Relaxed point defects in PBrZn2 (Pna21)

Each is one defect in a periodic cell, named by the atoms that it adds and removes. Nearby atoms may have rearranged, and its site needn't be the most stable one. Unless it was free, the lattice is the bulk crystal's, which may come from another functional.

One interstitial P atom (Br12P13Zn24, charge +2, atomic moments summing to 0.5 μB), loosely relaxed in r2SCAN:
49
Lattice="-7.0498 0 6.6478 0 -8.0299 6.6478 7.0498 8.0299 6.6478" pbc="T T T"
Zn 0.089 0.823 2.095
P -0.685 -0.949 3.239
Zn -0.466 -0.544 5.449
Zn 3.119 4.96 5.375
Zn -0.716 -5.244 5.901
Zn 2.77 1.322 6.055
Zn -0.733 2.915 6.273
P 4.22 3.125 6.305
Br 0.514 -2.929 6.527
Zn -4.182 1.311 6.512
Br -2.92 -0.873 6.636
P 0.589 1.102 6.597
Zn 4.059 3.256 8.735
Zn -3.195 -4.776 8.834
Zn 0.39 0.595 8.781
Zn 0.452 -2.809 9.108
Zn 4.264 -1.112 9.198
Zn -6.357 -2.663 9.345
Zn 0.768 5.284 9.301
Zn 4.193 6.849 9.328
Zn -2.87 -1.341 9.357
P 2.686 -2.775 9.724
P 2.962 5.002 9.727
Br 3.128 1.057 9.778
Br 6.427 3.003 9.818
P -4.213 -3.075 9.94
P -0.692 -1.024 9.912
Br -4.104 -7.011 9.964
Br -0.665 -4.985 9.956
Br -4.131 0.847 10.014
Br 0.112 2.806 10.164
Zn -2.345 2.579 10.671
Zn 3.172 4.635 11.954
Zn -0.31 -0.648 12.106
Zn -4.035 -3.142 12.191
Zn 2.856 1.324 12.735
Zn -0.502 2.841 12.977
Br 4.13 -0.959 13.144
P -6.423 -6.945 13.21
Br 0.65 -2.95 13.187
Br -2.943 -0.886 13.226
P 4.193 3.082 13.226
P 0.7 0.961 13.33
Br 0.664 5.081 13.274
P -2.969 -4.735 13.476
P -2.924 -4.089 15.53
Zn 0.514 0.571 15.559
P -0.637 -1.099 16.581
Zn -0.318 -0.695 18.789

One interstitial P atom (Br12P13Zn24, charge -2, atomic moments summing to 0.6 μB), relaxed in r2SCAN:
49
Lattice="-7.0498 0 6.6478 0 -8.0299 6.6478 7.0498 8.0299 6.6478" pbc="T T T"
Zn 0.189 0.817 2.223
P -0.706 -0.977 3.314
Zn -0.458 -0.721 5.566
Zn 3.088 4.544 5.739
Zn -0.925 2.718 5.933
Zn -0.856 -5.342 5.986
Br 0.267 -3.103 6.5
P 0.466 1.088 6.592
Br -3.002 -0.958 6.719
Zn 2.752 0.988 6.77
P 4.075 2.887 6.923
P 3.159 -1.292 7.4
Zn 1.48 -2.239 8.807
Zn 0.019 0.752 8.771
Zn -3.411 3.142 8.835
Zn -3.169 -4.79 9.054
Zn 4.053 3.165 9.177
Zn -6.204 -2.5 9.353
Zn 4.216 6.615 9.351
Zn 0.782 5.128 9.509
Zn -2.482 -1.659 9.603
P -0.255 -1.233 9.794
Br -4.567 1.147 9.758
Br -4.141 -7.124 10.012
Br -0.788 -5.039 10.006
Br 6.522 2.909 9.997
P 3.101 -3.154 10.149
Br -0.569 2.882 10.119
P 2.938 4.912 10.104
P -4.164 -3.06 10.154
Br 3.13 0.991 10.255
Br -2.409 -0.097 11.818
Zn 0.074 -0.844 12.019
Zn 3.107 4.831 12.374
Zn -3.974 -3.026 12.481
Zn 2.794 1.452 12.69
Zn -4.406 -6.731 12.756
Zn -0.959 2.27 12.757
P -6.587 -7.064 13.264
P -3.048 -4.996 13.26
P 0.728 0.874 13.347
Br 0.584 -3.097 13.358
Br 4.111 -1.124 13.375
P 4.115 3.092 13.44
Br 0.629 5.04 13.425
Zn 0.486 0.549 15.58
Zn -2.529 -1.573 15.833
P -0.516 -1.138 16.692
Zn -0.456 -0.849 18.939

One interstitial Zn atom (Br12P12Zn25, charge +2), relaxed in r2SCAN:
49
Lattice="-7.0498 0 6.6478 0 -8.0299 6.6478 7.0498 8.0299 6.6478" pbc="T T T"
Zn 0.276 0.664 2.179
P -0.698 -1.032 3.299
Zn -0.39 -0.588 5.488
Zn 3.185 4.887 5.7
Zn -0.671 -5.37 5.961
Zn -4.131 1.25 6.141
Zn 2.792 1.377 6.091
Zn -0.617 2.894 6.117
P 0.624 1.065 6.641
P 4.198 3.071 6.607
Br 0.698 -2.948 6.692
Br -2.883 -0.949 6.66
Zn -3.161 -4.847 8.784
Zn 0.364 0.646 8.849
Zn 3.893 3.352 8.84
Zn -3.033 3.058 9.192
Zn -6.44 -2.779 9.338
Zn -2.815 -1.333 9.403
Zn 0.656 5.305 9.403
Zn 4.15 6.756 9.451
Zn 0.586 -2.843 9.572
P -4.225 -3.077 9.752
Zn 4.152 -1.172 9.766
Br 6.418 3.003 9.949
Br -4.084 -7.009 10.033
Br -0.643 -5.046 10.025
P 2.848 -3.09 9.993
P -0.659 -1.014 9.989
Br -4.096 0.944 10.008
Br 2.867 0.985 9.983
Br -0.622 2.974 9.973
P 2.818 4.997 9.961
Zn -3.851 -3.733 11.808
Zn -0.295 -0.618 12.179
Zn 3.154 4.731 12.184
Zn 2.859 1.325 12.716
Zn -0.668 2.771 12.749
P 4.25 3.038 13.214
P -6.322 -6.996 13.296
Br 0.657 -2.938 13.28
Br 4.116 -0.965 13.294
Br -2.905 -0.892 13.328
P 0.693 1.054 13.316
Br 0.622 5.042 13.279
P -2.827 -4.951 13.432
Zn -3.947 -2.92 14.301
Zn 0.283 0.725 15.515
P -0.669 -0.993 16.65
Zn -0.219 -0.714 18.855

One interstitial Zn atom (Br12P12Zn25, charge +1, atomic moments summing to 0.6 μB), relaxed in r2SCAN:
49
Lattice="-7.0498 0 6.6478 0 -8.0299 6.6478 7.0498 8.0299 6.6478" pbc="T T T"
Zn 0.29 0.686 2.181
P -0.687 -1.004 3.312
Zn -0.385 -0.678 5.538
Zn 3.139 4.876 5.643
Zn -0.685 -5.306 6.013
Zn -4.14 1.227 6.093
Zn 2.892 1.333 6.061
Zn -0.55 2.76 6.089
P 0.733 0.976 6.629
P 4.2 3.107 6.588
Br -2.954 -0.999 6.667
Br 0.162 -2.967 6.758
Zn -3.206 -4.804 8.789
Zn 0.401 0.64 8.842
Zn 3.902 3.35 8.828
Zn -3.022 3.11 9.022
Zn -6.405 -2.759 9.411
Zn -2.815 -1.326 9.413
Zn 0.669 5.282 9.397
Zn 4.169 6.75 9.439
Zn 0.595 -2.838 9.539
Zn 4.199 -1.195 9.637
P -4.199 -3.072 9.873
P 2.87 -3.083 9.932
Br -4.102 -7.024 10.009
Br -0.618 -5.052 10.025
P -0.647 -1.004 9.991
Br -4.06 0.97 9.996
Br 2.907 0.976 9.986
Br -0.602 2.98 9.97
Br 6.416 3.002 9.952
P 2.836 4.993 9.966
Zn -3.78 -3.616 11.977
Zn -0.336 -0.59 12.186
Zn 3.158 4.718 12.197
Zn 2.833 1.286 12.705
Zn -0.659 2.794 12.762
P 4.199 2.987 13.226
P -6.334 -6.972 13.29
Br 0.655 -2.975 13.278
Br 4.114 -0.974 13.294
P 0.685 1.056 13.325
Br 0.63 5.058 13.32
P -2.738 -5.103 13.363
Br -2.674 -0.695 13.428
Zn -4.188 -2.776 14.208
Zn 0.316 0.697 15.53
P -0.641 -1.011 16.674
Zn -0.256 -0.696 18.884

Br in place of one P atom (Br13P11Zn24, charge +2), relaxed in r2SCAN:
48
Lattice="-7.0498 0 6.6478 0 -8.0299 6.6478 7.0498 8.0299 6.6478" pbc="T T T"
Zn 0.441 0.854 2.645
P -0.666 -1.004 3.278
Zn -0.339 -0.701 5.511
Zn 3.115 4.638 5.536
Zn -0.774 -4.898 5.853
Zn -3.832 1.168 5.891
Zn 2.846 1.253 6.179
Zn -0.651 2.78 6.187
Br 0.645 -3.024 6.64
Br -2.952 -1.038 6.632
P 4.205 2.998 6.649
P 0.653 0.983 6.65
Zn -3.125 -4.708 8.869
Zn 0.331 0.714 8.885
Zn -3.152 3.317 8.901
Zn 3.794 3.294 8.852
Zn -6.325 -2.711 9.399
Zn 0.69 -2.677 9.448
Zn -2.848 -1.288 9.417
Zn 4.2 -1.271 9.407
Zn 0.652 5.303 9.395
Zn 4.195 6.712 9.427
Br -0.596 -4.997 9.945
Br -4.184 1.016 9.921
Br -4.102 -7.042 10.029
P -4.169 -3.031 9.965
P 2.857 -3.011 9.971
P -0.69 -0.969 9.992
Br 2.921 1.009 9.982
Br -0.633 3.019 9.99
Br 6.51 3.029 10.007
P 2.825 5 9.976
Zn -3.82 -3.27 12.189
Zn -0.374 -0.705 12.229
Zn 3.146 4.649 12.184
Zn -0.63 6.955 12.231
Zn 2.842 1.25 12.623
Zn -0.693 2.661 12.688
Br -6.392 -7.008 13.284
P -2.859 -4.986 13.313
Br 0.619 -3.005 13.326
Br -2.91 -1.01 13.321
Br 4.158 -1.015 13.339
P 0.699 0.984 13.311
P 4.185 2.956 13.298
Br 0.586 5.062 13.337
Zn 0.38 0.721 15.536
P -0.667 -0.959 16.627

Br in place of one Zn atom (Br13P12Zn23, charge +1), relaxed in r2SCAN:
48
Lattice="-7.0498 0 6.6478 0 -8.0299 6.6478 7.0498 8.0299 6.6478" pbc="T T T"
Br 0.633 0.411 2.209
P -0.837 -1.195 3.185
Zn -0.376 -0.665 5.44
Zn 3.117 4.647 5.552
Zn -0.738 2.778 6.027
Zn 2.897 1.294 6.095
Zn -0.693 -5.249 6.226
Zn -4.144 1.181 6.182
P 0.668 1.034 6.515
Br 0.556 -3.008 6.618
Br -2.841 -0.987 6.628
P 4.204 3.05 6.731
Zn 0.323 0.711 8.751
Zn -3.083 3.315 8.947
Zn 3.848 3.315 8.944
Zn -3.132 -4.575 8.954
Zn 3.982 6.92 9.238
Zn -6.423 -2.929 9.37
Zn 4.194 -1.263 9.391
Zn 0.683 5.281 9.391
Zn 0.699 -2.748 9.474
Zn -2.793 -1.25 9.561
Br -4.166 -6.984 10.047
P 2.878 -3.014 9.984
P -4.256 -2.914 10.018
P -0.59 -0.969 9.954
Br 2.937 1.05 10.003
Br -0.498 3.049 9.981
P 2.885 5.079 10.005
Br -0.8 -4.775 10.084
Br 6.481 2.95 10.112
Br -3.575 1.132 10.205
Zn -3.936 -3.315 12.235
Zn -0.333 -0.693 12.196
Zn 3.257 4.774 12.216
Zn -0.48 7.092 12.215
Zn 2.814 1.367 12.708
Zn -0.712 2.702 12.713
P -6.451 -7.182 13.2
P -2.911 -5.015 13.345
Br 0.607 -2.998 13.336
Br -2.9 -1.011 13.346
Br 4.113 -0.956 13.294
P 0.668 1.007 13.318
Br 0.606 5.024 13.342
P 4.174 3.055 13.375
Zn 0.363 0.707 15.542
P -0.668 -1.002 16.613

Br in place of one Zn atom (Br13P12Zn23, charge -1), relaxed in r2SCAN:
48
Lattice="-7.0498 0 6.6478 0 -8.0299 6.6478 7.0498 8.0299 6.6478" pbc="T T T"
Zn 0.41 0.638 2.203
P -0.692 -1.053 3.253
Zn -0.429 -0.766 5.482
Zn 3.405 4.799 5.479
Zn -0.694 -5.273 6.097
Zn -0.826 2.68 6.133
Br 2.707 2.006 6.54
Br -2.958 -1.008 6.634
Br 0.594 -2.996 6.685
P 0.446 0.913 6.675
P 4.685 3.521 6.802
Zn -3.359 3.201 8.842
Zn -3.144 -4.733 8.863
Zn 0.118 0.638 8.87
Zn 4.144 3.433 9.001
Zn -6.364 -2.764 9.339
Zn 4.21 -1.327 9.299
Zn 0.681 5.233 9.321
Zn -2.911 -1.286 9.416
Zn 4.169 6.713 9.363
Zn 0.634 -2.774 9.466
Br -4.191 0.933 9.816
Br -4.121 -7.046 9.961
Br -0.634 -5.076 9.97
P -4.212 -3.058 9.967
P 2.84 -3.041 9.961
Br 3.066 1.008 9.979
Br -0.603 2.947 9.993
Br 6.541 2.952 10.037
P 2.836 4.991 9.993
P -0.736 -1.07 10.052
Zn -3.92 -3.253 12.21
Zn 3.133 4.811 12.245
Zn -0.433 -0.844 12.306
Zn 2.903 1.298 12.59
Zn -0.523 2.582 12.636
Zn -4.276 -6.787 12.667
P -6.442 -7.049 13.262
P -2.996 -5.024 13.265
Br 0.566 -3.096 13.329
Br -2.81 -1.158 13.345
Br 4.16 -0.878 13.297
P 0.766 0.859 13.263
P 4.177 3.065 13.268
Br 0.758 5.1 13.31
Zn 0.405 0.615 15.494
P -0.664 -1.068 16.59
Zn -0.391 -0.721 18.812

Br in place of one Zn atom (Br13P12Zn23, charge -3), loosely relaxed in r2SCAN:
48
Lattice="-7.0498 0 6.6478 0 -8.0299 6.6478 7.0498 8.0299 6.6478" pbc="T T T"
P -0.782 -0.446 3.175
Br 1.6 1.882 3.581
Zn -0.498 -0.624 5.41
Zn 3.249 4.837 5.588
Zn 2.359 1.76 5.914
Zn -1.189 2.446 5.961
P 4.141 2.991 6.599
Zn -0.864 -5.755 6.665
Br 0.564 -3.047 6.706
Br -2.905 -1.194 6.657
P 0.381 1.004 6.769
Zn -3.603 3.046 8.866
Zn 4.03 3.119 8.884
Zn -3.53 -4.726 8.982
Zn -0.038 0.616 8.957
Zn -6.374 -2.017 9.249
Zn 1.09 -2.786 9.269
Zn -2.614 -1.564 9.31
Zn 0.896 5.363 9.276
Br -2.502 1.004 9.683
Zn 4.507 6.344 9.689
P -4.393 -2.824 9.926
Br 6.379 2.951 9.912
Br -4.377 -6.963 9.983
P 3.192 -3.034 9.966
P -0.44 -1.376 10.002
Br 3.115 0.892 9.958
P 2.966 4.817 9.997
Br -0.03 3.083 10.096
Br -1.338 -4.827 10.185
Zn -4.086 -3.175 12.152
Zn -0.358 -0.899 12.221
Zn 3.149 4.642 12.26
Zn -4.722 -6.508 12.546
Zn -0.75 2.668 12.537
Zn 2.768 1.169 12.685
Br 4.061 -1.012 13.244
P 0.567 0.928 13.2
P -3.247 -4.957 13.269
Br 0.709 -3.054 13.339
Br -2.897 -1.021 13.251
Br 0.609 4.921 13.295
P 4.035 2.911 13.428
P -6.446 -7.387 13.648
Zn 0.326 0.827 15.464
Zn -2.671 -1.291 15.84
P -0.528 -1.007 16.49
Zn -0.305 -0.558 18.67

P in place of one Br atom (Br11P13Zn24, charge -2), relaxed in r2SCAN:
48
Lattice="-7.0498 0 6.6478 0 -8.0299 6.6478 7.0498 8.0299 6.6478" pbc="T T T"
Zn 0.816 0.646 2.367
P -0.634 -0.943 3.256
Zn -0.377 -0.633 5.498
Zn 3.204 4.689 5.481
Zn 2.743 1.381 5.605
Zn -0.649 -5.297 6.174
Zn -0.769 2.646 6.152
Br -2.921 -0.997 6.569
P 4.138 2.96 6.619
Br 0.587 -3.015 6.659
P 0.704 1 6.67
Zn 3.837 3.26 8.842
Zn -3.077 -4.658 8.894
Zn 0.295 0.68 8.882
Zn -3.469 2.954 8.979
Zn 4.233 -1.352 9.314
Zn 0.705 5.281 9.373
Zn 4.244 6.746 9.371
Zn -6.35 -2.734 9.515
Zn 0.653 -2.717 9.498
Zn -3.053 -0.946 9.664
Br -4.135 -7.036 9.934
P 2.858 -3.054 9.904
P 2.892 5.009 9.945
Br -0.675 -4.994 10.024
P -4.146 -2.976 9.97
P -0.748 -1.009 9.979
P -4.177 1.028 9.983
Br 2.983 0.991 10.014
Br -0.497 3.015 10.027
Br 6.455 2.992 9.971
Zn -3.855 -3.324 12.188
Zn -0.377 -0.691 12.198
Zn 3.203 4.786 12.194
Zn -4.25 -6.742 12.721
Zn 2.847 1.315 12.73
Zn -0.716 2.743 12.699
P -6.405 -7.081 13.345
Br 0.605 -2.997 13.322
Br -2.869 -1.038 13.346
Br 4.115 -0.995 13.275
P 0.663 1.016 13.289
P 4.201 3.054 13.293
Br 0.617 5.019 13.289
P -2.923 -5.008 13.364
Zn 0.382 0.711 15.527
P -0.652 -1.012 16.6
Zn -0.368 -0.697 18.832

P in place of one Br atom (Br11P13Zn24, charge -1, atomic moments summing to 0.6 μB), relaxed in r2SCAN:
48
Lattice="-7.0498 0 6.6478 0 -8.0299 6.6478 7.0498 8.0299 6.6478" pbc="T T T"
Zn 0.752 0.689 2.272
P -0.583 -0.936 3.278
Zn -0.388 -0.644 5.532
Zn 3.168 4.706 5.536
Zn 2.752 1.395 5.623
Zn -0.662 -5.288 6.133
Zn -0.757 2.659 6.166
Br -2.905 -0.991 6.569
P 4.144 2.963 6.623
Br 0.591 -3.017 6.657
P 0.709 1 6.673
Zn -3.056 -4.637 8.895
Zn 0.352 0.722 8.913
Zn -3.566 3.021 8.928
Zn 3.837 3.258 8.851
Zn 4.246 -1.379 9.323
Zn 4.278 6.771 9.348
Zn 0.718 5.284 9.376
Zn -6.329 -2.758 9.515
Zn 0.614 -2.732 9.482
Zn -3.05 -0.949 9.656
Br -4.111 -7.029 9.923
P 2.92 5.034 9.94
Br -0.653 -5.002 10.031
P -4.123 -2.979 10.017
P 2.818 -3.042 9.951
P -0.745 -0.983 9.963
P -4.217 0.995 10.001
Br 2.98 0.981 10.01
Br -0.505 3.012 10.02
Br 6.476 3.016 9.962
Zn -0.38 -0.696 12.194
Zn 3.208 4.783 12.188
Zn -3.872 -3.305 12.254
Zn -4.238 -6.79 12.624
Zn 2.842 1.318 12.728
Zn -0.706 2.738 12.697
P -6.399 -7.065 13.285
Br 0.586 -3.017 13.319
Br 4.126 -1.004 13.288
P 0.662 1.005 13.29
P 4.198 3.053 13.297
Br 0.628 5.009 13.302
P -2.939 -5.062 13.356
Br -2.879 -1.052 13.353
Zn 0.363 0.699 15.523
P -0.649 -1.021 16.618
Zn -0.365 -0.752 18.859

P in place of one Zn atom (Br12P13Zn23, charge +3), relaxed in r2SCAN:
48
Lattice="-7.0498 0 6.6478 0 -8.0299 6.6478 7.0498 8.0299 6.6478" pbc="T T T"
Zn 0.169 0.702 2.148
P -0.696 -0.983 3.343
Zn -0.264 -0.775 5.558
Zn 2.948 4.808 5.624
Zn -0.57 2.951 5.837
Zn -0.624 -5.414 6.015
Zn -4.056 1.172 6.121
P 2.802 1.28 6.057
Br 0.684 -3.002 6.599
P 0.749 1.125 6.605
Br -2.746 -1.033 6.661
P 3.964 2.949 6.671
Zn -2.94 3.552 8.785
Zn -3.216 -4.792 8.855
Zn 0.501 0.818 8.932
Zn 3.843 3.147 9.035
Zn 0.741 -2.722 9.219
Zn -6.458 -2.711 9.265
Zn -2.698 -1.569 9.392
Zn 4.165 6.787 9.408
Zn 0.674 5.296 9.591
Zn 4.191 -1.298 9.773
P -0.581 -0.971 9.844
Br -0.581 -4.973 9.939
P -4.285 -3.072 9.89
Br 6.348 2.974 9.931
P 2.876 4.991 9.942
Br -4.139 -7.034 9.993
P 2.843 -3.076 9.996
Br 2.856 0.994 10.026
Br -0.61 2.997 9.99
Br -4.141 1.073 10.433
Zn -3.989 -3.638 12.044
Zn -0.128 -0.661 12.032
Zn 3.399 4.661 12.109
Zn -0.798 2.715 12.679
Zn 2.785 1.344 12.842
P -6.254 -7.059 13.303
P -2.717 -5.063 13.268
Br 0.571 -2.941 13.283
Br 4.015 -1.067 13.322
Br -3.17 -0.616 13.313
P 0.592 1.036 13.308
P 4.282 2.966 13.3
Br 0.312 4.952 13.329
Zn 0.311 0.721 15.54
P -0.662 -0.972 16.677
Zn -0.272 -0.75 18.909

P in place of one Zn atom (Br12P13Zn23, charge +2, atomic moments summing to 0.6 μB), relaxed in r2SCAN:
48
Lattice="-7.0498 0 6.6478 0 -8.0299 6.6478 7.0498 8.0299 6.6478" pbc="T T T"
Zn 0.446 0.69 2.174
P -0.619 -0.933 3.348
Zn -0.219 -0.736 5.581
Zn 2.951 4.745 5.62
Zn -0.575 2.891 5.906
Zn -4.116 1.263 6.039
Zn -0.655 -5.393 6.056
P 2.788 1.299 6.143
Br 0.676 -3.005 6.622
Br -2.758 -0.998 6.603
P 0.745 1.109 6.734
P 3.951 2.964 6.792
Zn -3.149 3.258 8.816
Zn -3.164 -4.747 8.878
Zn 0.471 0.812 9.064
Zn 3.89 3.168 9.148
Zn 0.714 -2.763 9.302
Zn -6.408 -2.704 9.317
Zn -2.842 -1.29 9.329
Zn 4.244 6.811 9.414
Zn 4.203 -1.398 9.611
Zn 0.677 5.261 9.562
Br -4.059 0.962 9.686
Br -4.148 -7.024 9.936
P -4.223 -3.014 9.881
P -0.636 -1.017 9.858
Br -0.558 -5.015 9.975
P 2.842 -3.141 9.995
Br -0.628 2.988 10.035
Br 6.369 2.977 9.952
P 2.896 5.046 9.964
Br 2.888 0.98 10.069
Zn -0.204 -0.652 12.037
Zn -3.937 -3.502 12.052
Zn 3.411 4.738 12.149
Zn 2.771 1.351 12.814
Zn -0.84 2.717 12.757
P -6.302 -7.075 13.24
P -2.747 -5.012 13.24
Br 0.572 -2.949 13.304
Br 4.051 -1.069 13.308
P 0.581 1.028 13.305
P 4.246 2.991 13.307
Br 0.312 4.953 13.339
Br -3.152 -0.654 13.397
Zn 0.327 0.673 15.531
P -0.675 -1.013 16.65
Zn -0.382 -0.756 18.897

Zn in place of one Br atom (Br11P12Zn25, charge +3), relaxed in r2SCAN:
48
Lattice="-7.0498 0 6.6478 0 -8.0299 6.6478 7.0498 8.0299 6.6478" pbc="T T T"
Zn 0.022 0.584 1.969
P -0.737 -1.086 3.242
Zn 1.469 2.918 4.791
Zn -0.293 -0.694 5.418
Zn 3.276 4.868 5.834
Zn -0.654 -5.369 5.936
Zn -4.103 1.212 6.085
P 0.866 1.111 6.318
Zn -0.706 2.809 6.447
Br 0.713 -2.926 6.549
Br -2.775 -0.986 6.546
Zn 3.177 1.153 6.571
P 4.347 3.068 6.715
Zn 0.547 0.772 8.671
Zn -3.348 -4.87 8.83
Zn -2.923 3.458 8.832
Zn 4.137 3.446 8.942
Zn 0.726 -2.756 9.141
Zn -2.625 -1.623 9.077
Zn -6.332 -2.708 9.269
Zn 0.614 5.143 9.428
Zn 4.078 6.737 9.546
P -0.558 -0.957 9.681
Br -0.561 -5.085 9.823
P -4.175 -3.034 9.88
Br 2.874 0.776 9.887
Br -0.609 2.878 9.871
Br -4.153 -7.066 10.003
Zn 3.995 -1.479 10.017
Br 6.479 2.927 9.956
P 2.792 4.929 9.979
P 2.688 -3.46 10.186
Zn -0.392 -0.56 11.908
Zn -3.846 -3.248 12.106
Zn 3.148 4.606 12.181
Zn 2.861 1.273 12.844
Zn -0.516 2.788 12.883
Br -2.795 -1.029 13.132
P -6.309 -7.049 13.191
P -2.894 -4.968 13.279
Br 0.626 -2.995 13.272
Br 4.14 -0.996 13.296
P 0.672 0.912 13.25
P 4.261 2.983 13.283
Br 0.697 5.022 13.269
Zn 0.065 0.521 15.398
P -0.814 -1.201 16.595
Zn -0.213 -0.738 18.729

Zn in place of one Br atom (Br11P12Zn25, charge -1), relaxed in r2SCAN:
48
Lattice="-7.0498 0 6.6478 0 -8.0299 6.6478 7.0498 8.0299 6.6478" pbc="T T T"
P -0.528 -1.101 3.24
Zn -0.288 -0.543 5.413
Zn 2.784 1.75 5.618
Zn 3.187 4.915 5.582
Zn -4.127 1.248 6.036
Zn -0.722 2.779 6.227
Zn -0.622 -5.403 6.49
Br -2.766 -1.037 6.47
P 0.774 1.083 6.581
P 4.238 3.182 6.631
Br 0.608 -3.099 6.772
Zn -5.809 -0.175 8.703
Zn 0.235 0.655 8.766
Zn 3.855 3.264 8.863
Zn -3.126 -4.835 8.987
Zn -3.417 3.373 9.171
Zn -3.386 -1.249 9.286
Zn 4.15 -1.223 9.285
Zn 0.718 5.285 9.359
Zn 4.314 6.705 9.367
Zn 0.42 -2.645 9.55
Zn -6.444 -3.06 9.867
P -1.052 -0.898 9.855
Zn -3.993 1.034 9.896
Br -4.035 -7.122 9.992
P 2.674 -2.782 10.036
Br 2.881 1.048 9.962
Br 6.343 2.816 10.004
Br -0.572 3.066 9.989
P 2.905 5.01 9.955
Br -0.706 -4.925 10.15
P -4.21 -3.24 10.151
Zn -0.569 -0.545 12.056
Zn 3.257 4.714 12.186
Zn -3.847 -3.395 12.389
Zn -0.641 2.864 12.662
Zn 2.838 1.303 12.754
P 0.621 1.027 13.204
Br 0.733 5.029 13.237
P -6.267 -7.165 13.325
Br 0.583 -2.954 13.325
Br -2.945 -1.009 13.307
Br 4.171 -0.911 13.319
P 4.209 3.009 13.371
P -2.889 -5.083 13.592
Zn 0.233 0.652 15.404
P -0.706 -1.05 16.557
Zn -0.249 -0.721 18.747

Zn in place of one Br atom (Br11P12Zn25, charge -3), relaxed in r2SCAN:
48
Lattice="-7.0498 0 6.6478 0 -8.0299 6.6478 7.0498 8.0299 6.6478" pbc="T T T"
Zn 1.098 0.796 1.962
P -0.398 -0.706 3.148
Zn -0.168 -0.422 5.397
Zn 3.198 4.622 5.516
Zn 2.849 1.477 5.854
Zn -0.639 -5.261 6.065
Zn -0.856 2.702 6.333
Br -2.801 -0.994 6.479
Br 0.572 -3 6.58
P 0.714 1.117 6.815
P 4.273 3.057 6.752
Zn -3.023 -4.792 8.909
Zn -0.023 0.66 8.888
Zn 4.039 3.285 8.986
Zn 4.239 -1.505 9.255
Zn 0.864 5.249 9.345
Zn -6.27 -2.615 9.516
Zn -3.374 -1.139 9.47
Zn 4.463 6.782 9.465
Br -4.091 -7.137 9.848
Zn 0.552 -2.546 9.836
Br 6.489 2.97 9.927
P -4.184 -3.238 10.029
P 2.734 -3.044 9.972
P -1.047 -0.994 10.01
Br 3.159 0.997 10.044
P 3.048 5.069 9.981
Br -0.328 3.024 10.114
Br -0.81 -4.917 10.233
Zn -4.286 0.845 10.283
Zn -3.958 -3.523 12.249
Zn -0.556 -0.554 12.171
Zn 3.281 4.804 12.232
Zn -4.18 -6.79 12.587
Zn 2.896 1.283 12.625
Zn -0.627 2.779 12.71
P -6.395 -7.089 13.019
Br 4.192 -1.009 13.25
P 0.708 0.994 13.262
P 4.226 3.02 13.297
Br 0.708 5.058 13.285
Br 0.632 -3.011 13.362
Br -2.897 -1.112 13.405
P -3.029 -5.089 13.575
Zn 0.353 0.587 15.466
Zn -4.422 -5.155 15.562
P -0.643 -1.158 16.524
Zn -0.421 -0.794 18.743

Zn in place of one Br atom (Br11P12Zn25, charge +2, atomic moments summing to 0.5 μB), loosely relaxed in r2SCAN:
48
Lattice="-7.0498 0 6.6478 0 -8.0299 6.6478 7.0498 8.0299 6.6478" pbc="T T T"
Zn 0.111 0.641 2.1
P -0.712 -1.046 3.316
Zn 2.096 2.455 4.316
Zn -0.314 -0.729 5.525
Zn 3.188 4.847 5.732
Zn -0.666 -5.324 6.008
Zn -0.62 2.814 6.001
Zn -4.132 1.242 6.141
Zn 3.034 1.136 6.411
P 0.752 1.043 6.498
Br 0.66 -2.993 6.619
Br -2.839 -1.027 6.622
P 4.246 3.034 6.652
Zn -3.335 -4.849 8.833
Zn 0.41 0.764 8.778
Zn -2.892 3.514 8.774
Zn 3.999 3.309 8.909
Zn 0.705 -2.729 9.248
Zn -2.655 -1.615 9.164
Zn -6.385 -2.721 9.286
Zn 0.655 5.237 9.388
Zn 4.13 6.729 9.489
Zn 4.124 -1.347 9.577
Br -0.618 -5.019 9.938
P -4.223 -3.047 9.907
P -0.612 -0.97 9.854
Br 2.888 0.892 9.94
Br -0.615 2.954 9.934
Br -4.154 -7.068 10.018
Br 6.43 2.964 9.969
P 2.822 4.94 9.963
P 2.795 -3.236 10.072
Zn -3.88 -3.344 12.122
Zn -0.35 -0.697 12.101
Zn 3.135 4.626 12.184
Zn 2.84 1.238 12.743
Zn -0.625 2.737 12.752
P -2.792 -5.004 13.24
P -6.334 -7.025 13.269
Br 0.634 -2.991 13.266
Br -2.886 -1.063 13.313
Br 4.136 -1.021 13.313
P 0.659 0.953 13.275
P 4.214 2.961 13.278
Br 0.632 5.013 13.284
Zn 0.264 0.635 15.49
P -0.712 -1.079 16.62
Zn -0.269 -0.726 18.818

Zn in place of one Br atom (Br11P12Zn25, charge -2, atomic moments summing to 0.5 μB), relaxed in r2SCAN:
48
Lattice="-7.0498 0 6.6478 0 -8.0299 6.6478 7.0498 8.0299 6.6478" pbc="T T T"
P -0.502 -0.979 3.214
Zn -0.295 -0.528 5.424
Zn 3.144 4.71 5.516
Zn 2.877 1.38 5.851
Zn -0.685 2.79 6.175
Br -2.789 -1.001 6.435
Zn -0.613 -5.348 6.478
Br 0.575 -3.05 6.748
P 0.724 1.06 6.689
P 4.233 3.074 6.657
Zn -5.721 -0.058 8.684
Zn -0.049 0.686 8.782
Zn -3.127 -4.828 8.947
Zn 3.949 3.299 8.889
Zn -3.665 3.247 9.026
Zn 4.178 -1.259 9.367
Zn -3.512 -1.168 9.394
Zn 0.761 5.244 9.361
Zn 4.352 6.741 9.366
Zn 0.413 -2.557 9.589
Zn -6.481 -2.97 9.792
Br -4.083 -7.121 9.92
P -1.166 -0.923 9.925
P 2.954 5.037 9.95
P 2.658 -2.816 9.999
Br 3.036 1.062 10.015
Br 6.387 2.847 9.975
Br -0.473 3.038 10.023
Br -0.705 -4.921 10.111
P -4.265 -3.245 10.075
Zn -4.036 1.113 10.112
Zn -0.581 -0.497 12.078
Zn 3.267 4.744 12.187
Zn -3.827 -3.386 12.276
Zn -4.119 -6.714 12.681
Zn 2.892 1.262 12.661
Zn -0.638 2.832 12.676
P 0.676 1.022 13.211
Br 0.71 5.035 13.233
P -6.268 -7.118 13.286
Br 0.615 -2.967 13.325
Br 4.196 -0.964 13.274
P 4.208 3.006 13.339
Br -2.918 -1.032 13.406
P -2.849 -5.001 13.494
Zn 0.306 0.614 15.411
P -0.659 -1.085 16.559
Zn -0.269 -0.697 18.753
